Relaxed structures from a DFT study of a single Rh adatom at a B step (with a triangular microfacet), with Ge in every second site of its edge, of Rh(111)

They can include metastable forms and reference structures, such as a clean host or a free molecule. Learned potentials proposed many of the starting structures, and made any amorphous part.

A clean slab (Ge2Rh94, net moment 3.5 μB), relaxed in r2SCAN+rVV10 with the first 48 atoms held:
96
Lattice="10.7147 0 0 0 12.564 0 0 0 24.8" pbc="T T F"
Rh 0.001 4.569 2
Rh 2.68 4.569 2
Rh 5.358 4.569 2
Rh 8.037 4.569 2
Rh 1.34 6.853 2.404
Rh 4.019 6.853 2.404
Rh 6.698 6.853 2.404
Rh 9.376 6.853 2.404
Rh 0.001 9.137 2.808
Rh 2.68 9.137 2.808
Rh 5.358 9.137 2.808
Rh 8.037 9.137 2.808
Rh 1.34 11.422 3.212
Rh 4.019 11.422 3.212
Rh 6.698 11.422 3.212
Rh 9.376 11.422 3.212
Rh 0.001 1.142 3.615
Rh 2.68 1.142 3.615
Rh 5.358 1.142 3.615
Rh 8.037 1.142 3.615
Rh 1.34 3.427 4.019
Rh 4.019 3.427 4.019
Rh 6.698 3.427 4.019
Rh 9.376 3.427 4.019
Rh 0.001 5.711 4.423
Rh 2.68 5.711 4.423
Rh 5.358 5.711 4.423
Rh 8.037 5.711 4.423
Rh 1.34 7.995 4.827
Rh 4.019 7.995 4.827
Rh 6.698 7.995 4.827
Rh 9.376 7.995 4.827
Rh 0.001 10.28 5.231
Rh 2.68 10.28 5.231
Rh 5.358 10.28 5.231
Rh 8.037 10.28 5.231
Rh 1.34 0 5.634
Rh 4.019 0 5.634
Rh 6.698 0 5.634
Rh 9.376 0 5.634
Rh 0.001 2.284 6.038
Rh 2.68 2.284 6.038
Rh 5.358 2.284 6.038
Rh 8.037 2.284 6.038
Rh 1.34 4.569 6.442
Rh 4.019 4.569 6.442
Rh 6.698 4.569 6.442
Rh 9.376 4.569 6.442
Rh 0.001 6.848 6.822
Rh 2.68 6.848 6.822
Rh 5.358 6.848 6.822
Rh 8.037 6.848 6.822
Rh 1.34 9.135 7.23
Rh 6.698 9.135 7.23
Rh 4.019 9.123 7.25
Rh 9.376 9.123 7.25
Rh -0.001 11.415 7.625
Rh 2.681 11.415 7.625
Rh 5.357 11.415 7.625
Rh 8.038 11.415 7.625
Rh 1.34 1.131 8.036
Rh 4.019 1.135 8.043
Rh 6.698 1.131 8.036
Rh 9.376 1.135 8.043
Rh 0.002 3.416 8.43
Rh 2.679 3.416 8.43
Rh 5.359 3.416 8.43
Rh 8.036 3.416 8.43
Rh 1.34 5.727 8.84
Rh 4.019 5.712 8.826
Rh 6.698 5.727 8.84
Rh 9.376 5.712 8.826
Rh 0.004 8.029 9.304
Rh 2.677 8.029 9.304
Rh 5.361 8.029 9.304
Rh 8.034 8.029 9.304
Rh 1.34 10.311 9.636
Rh 4.019 10.3 9.623
Rh 6.698 10.311 9.636
Rh 9.376 10.3 9.623
Rh 0.003 0.007 10.027
Rh 2.677 0.007 10.027
Rh 5.361 0.007 10.027
Rh 8.034 0.007 10.027
Rh 1.34 2.268 10.427
Rh 4.019 2.299 10.419
Rh 6.698 2.268 10.427
Rh 9.376 2.299 10.419
Rh 0.018 4.53 10.819
Rh 2.663 4.53 10.819
Rh 5.375 4.53 10.819
Rh 8.02 4.53 10.819
Ge 4.019 6.736 11.136
Ge 9.376 6.736 11.136
Rh 1.34 6.801 11.213
Rh 6.698 6.801 11.213

A clean slab (Ge2Rh94), relaxed in PBEsol with the first 48 atoms held:
96
Lattice="10.692 0 0 0 12.5375 0 0 0 24.7477" pbc="T T F"
Rh 0.001 4.559 1.996
Rh 2.674 4.559 1.996
Rh 5.347 4.559 1.996
Rh 8.02 4.559 1.996
Rh 1.337 6.839 2.399
Rh 4.01 6.839 2.399
Rh 6.683 6.839 2.399
Rh 9.357 6.839 2.399
Rh 0.001 9.118 2.802
Rh 2.674 9.118 2.802
Rh 5.347 9.118 2.802
Rh 8.02 9.118 2.802
Rh 1.337 11.398 3.205
Rh 4.01 11.398 3.205
Rh 6.683 11.398 3.205
Rh 9.357 11.398 3.205
Rh 0.001 1.14 3.608
Rh 2.674 1.14 3.608
Rh 5.347 1.14 3.608
Rh 8.02 1.14 3.608
Rh 1.337 3.419 4.011
Rh 4.01 3.419 4.011
Rh 6.683 3.419 4.011
Rh 9.357 3.419 4.011
Rh 0.001 5.699 4.414
Rh 2.674 5.699 4.414
Rh 5.347 5.699 4.414
Rh 8.02 5.699 4.414
Rh 1.337 7.978 4.817
Rh 4.01 7.978 4.817
Rh 6.683 7.978 4.817
Rh 9.357 7.978 4.817
Rh 0.001 10.258 5.22
Rh 2.674 10.258 5.22
Rh 5.347 10.258 5.22
Rh 8.02 10.258 5.22
Rh 1.337 0 5.622
Rh 4.01 0 5.622
Rh 6.683 0 5.622
Rh 9.357 0 5.622
Rh 0.001 2.28 6.026
Rh 2.674 2.28 6.026
Rh 5.347 2.28 6.026
Rh 8.02 2.28 6.026
Rh 1.337 4.559 6.429
Rh 4.01 4.559 6.429
Rh 6.683 4.559 6.429
Rh 9.357 4.559 6.429
Rh 0 6.834 6.805
Rh 2.675 6.834 6.805
Rh 5.346 6.834 6.805
Rh 8.021 6.834 6.805
Rh 1.337 9.114 7.211
Rh 4.01 9.105 7.228
Rh 6.683 9.114 7.211
Rh 9.357 9.105 7.228
Rh -0.001 11.394 7.605
Rh 2.675 11.394 7.605
Rh 5.346 11.394 7.605
Rh 8.021 11.394 7.605
Rh 1.337 1.129 8.015
Rh 4.01 1.133 8.023
Rh 6.683 1.129 8.015
Rh 9.357 1.133 8.023
Rh 0.002 3.406 8.411
Rh 2.673 3.406 8.411
Rh 5.348 3.406 8.411
Rh 8.019 3.406 8.411
Rh 1.337 5.712 8.818
Rh 4.01 5.699 8.804
Rh 6.683 5.712 8.818
Rh 9.357 5.699 8.804
Rh 0.004 8.012 9.275
Rh 2.671 8.012 9.275
Rh 5.35 8.012 9.275
Rh 8.017 8.012 9.275
Rh 1.337 10.29 9.605
Rh 4.01 10.28 9.594
Rh 6.683 10.29 9.605
Rh 9.357 10.28 9.594
Rh 0.003 0.008 9.997
Rh 2.671 0.008 9.997
Rh 5.349 0.008 9.997
Rh 8.017 0.008 9.997
Rh 1.337 2.258 10.395
Rh 4.01 2.295 10.392
Rh 6.683 2.258 10.395
Rh 9.357 2.295 10.392
Rh 0.019 4.517 10.787
Rh 2.656 4.517 10.787
Rh 5.365 4.517 10.787
Rh 8.002 4.517 10.787
Ge 4.01 6.718 11.122
Ge 9.357 6.718 11.122
Rh 1.337 6.779 11.172
Rh 6.683 6.779 11.172

A clean slab (Ge2Rh94), relaxed in RPBE with the first 48 atoms held:
96
Lattice="10.9002 0 0 0 12.7817 0 0 0 25.2295" pbc="T T F"
Rh 0.001 4.648 2.035
Rh 2.726 4.648 2.035
Rh 5.451 4.648 2.035
Rh 8.176 4.648 2.035
Rh 1.363 6.972 2.445
Rh 4.088 6.972 2.445
Rh 6.814 6.972 2.445
Rh 9.539 6.972 2.445
Rh 0.001 9.296 2.856
Rh 2.726 9.296 2.856
Rh 5.451 9.296 2.856
Rh 8.176 9.296 2.856
Rh 1.363 11.62 3.267
Rh 4.088 11.62 3.267
Rh 6.814 11.62 3.267
Rh 9.539 11.62 3.267
Rh 0.001 1.162 3.678
Rh 2.726 1.162 3.678
Rh 5.451 1.162 3.678
Rh 8.176 1.162 3.678
Rh 1.363 3.486 4.089
Rh 4.088 3.486 4.089
Rh 6.814 3.486 4.089
Rh 9.539 3.486 4.089
Rh 0.001 5.81 4.5
Rh 2.726 5.81 4.5
Rh 5.451 5.81 4.5
Rh 8.176 5.81 4.5
Rh 1.363 8.134 4.91
Rh 4.088 8.134 4.91
Rh 6.814 8.134 4.91
Rh 9.539 8.134 4.91
Rh 0.001 10.458 5.321
Rh 2.726 10.458 5.321
Rh 5.451 10.458 5.321
Rh 8.176 10.458 5.321
Rh 1.363 0 5.732
Rh 4.088 0 5.732
Rh 6.814 0 5.732
Rh 9.539 0 5.732
Rh 0.001 2.324 6.143
Rh 2.726 2.324 6.143
Rh 5.451 2.324 6.143
Rh 8.176 2.324 6.143
Rh 1.363 4.648 6.554
Rh 4.088 4.648 6.554
Rh 6.814 4.648 6.554
Rh 9.539 4.648 6.554
Rh 0 6.965 6.934
Rh 2.727 6.965 6.934
Rh 5.45 6.965 6.934
Rh 8.177 6.965 6.934
Rh 1.363 9.291 7.345
Rh 6.814 9.291 7.345
Rh 4.088 9.28 7.367
Rh 9.539 9.28 7.367
Rh -0.001 11.616 7.747
Rh 2.728 11.616 7.747
Rh 5.449 11.616 7.747
Rh 8.178 11.616 7.747
Rh 1.363 1.151 8.169
Rh 4.088 1.155 8.177
Rh 6.814 1.151 8.169
Rh 9.539 1.155 8.177
Rh 0.002 3.473 8.572
Rh 2.725 3.473 8.572
Rh 5.452 3.473 8.572
Rh 8.175 3.473 8.572
Rh 1.363 5.827 8.988
Rh 4.088 5.813 8.976
Rh 6.814 5.827 8.988
Rh 9.539 5.813 8.976
Rh 0.003 8.168 9.458
Rh 2.724 8.168 9.458
Rh 5.453 8.168 9.458
Rh 8.174 8.168 9.458
Rh 1.363 10.491 9.786
Rh 4.088 10.482 9.775
Rh 6.814 10.491 9.786
Rh 9.539 10.482 9.775
Rh 0.004 0.008 10.19
Rh 2.723 0.008 10.19
Rh 5.454 0.008 10.19
Rh 8.173 0.008 10.19
Rh 1.363 2.3 10.596
Rh 4.088 2.344 10.592
Rh 6.814 2.3 10.596
Rh 9.539 2.344 10.592
Rh 0.018 4.607 10.996
Rh 2.709 4.607 10.996
Rh 5.468 4.607 10.996
Rh 8.159 4.607 10.996
Ge 4.088 6.847 11.331
Ge 9.539 6.847 11.331
Rh 1.363 6.914 11.396
Rh 6.814 6.914 11.396
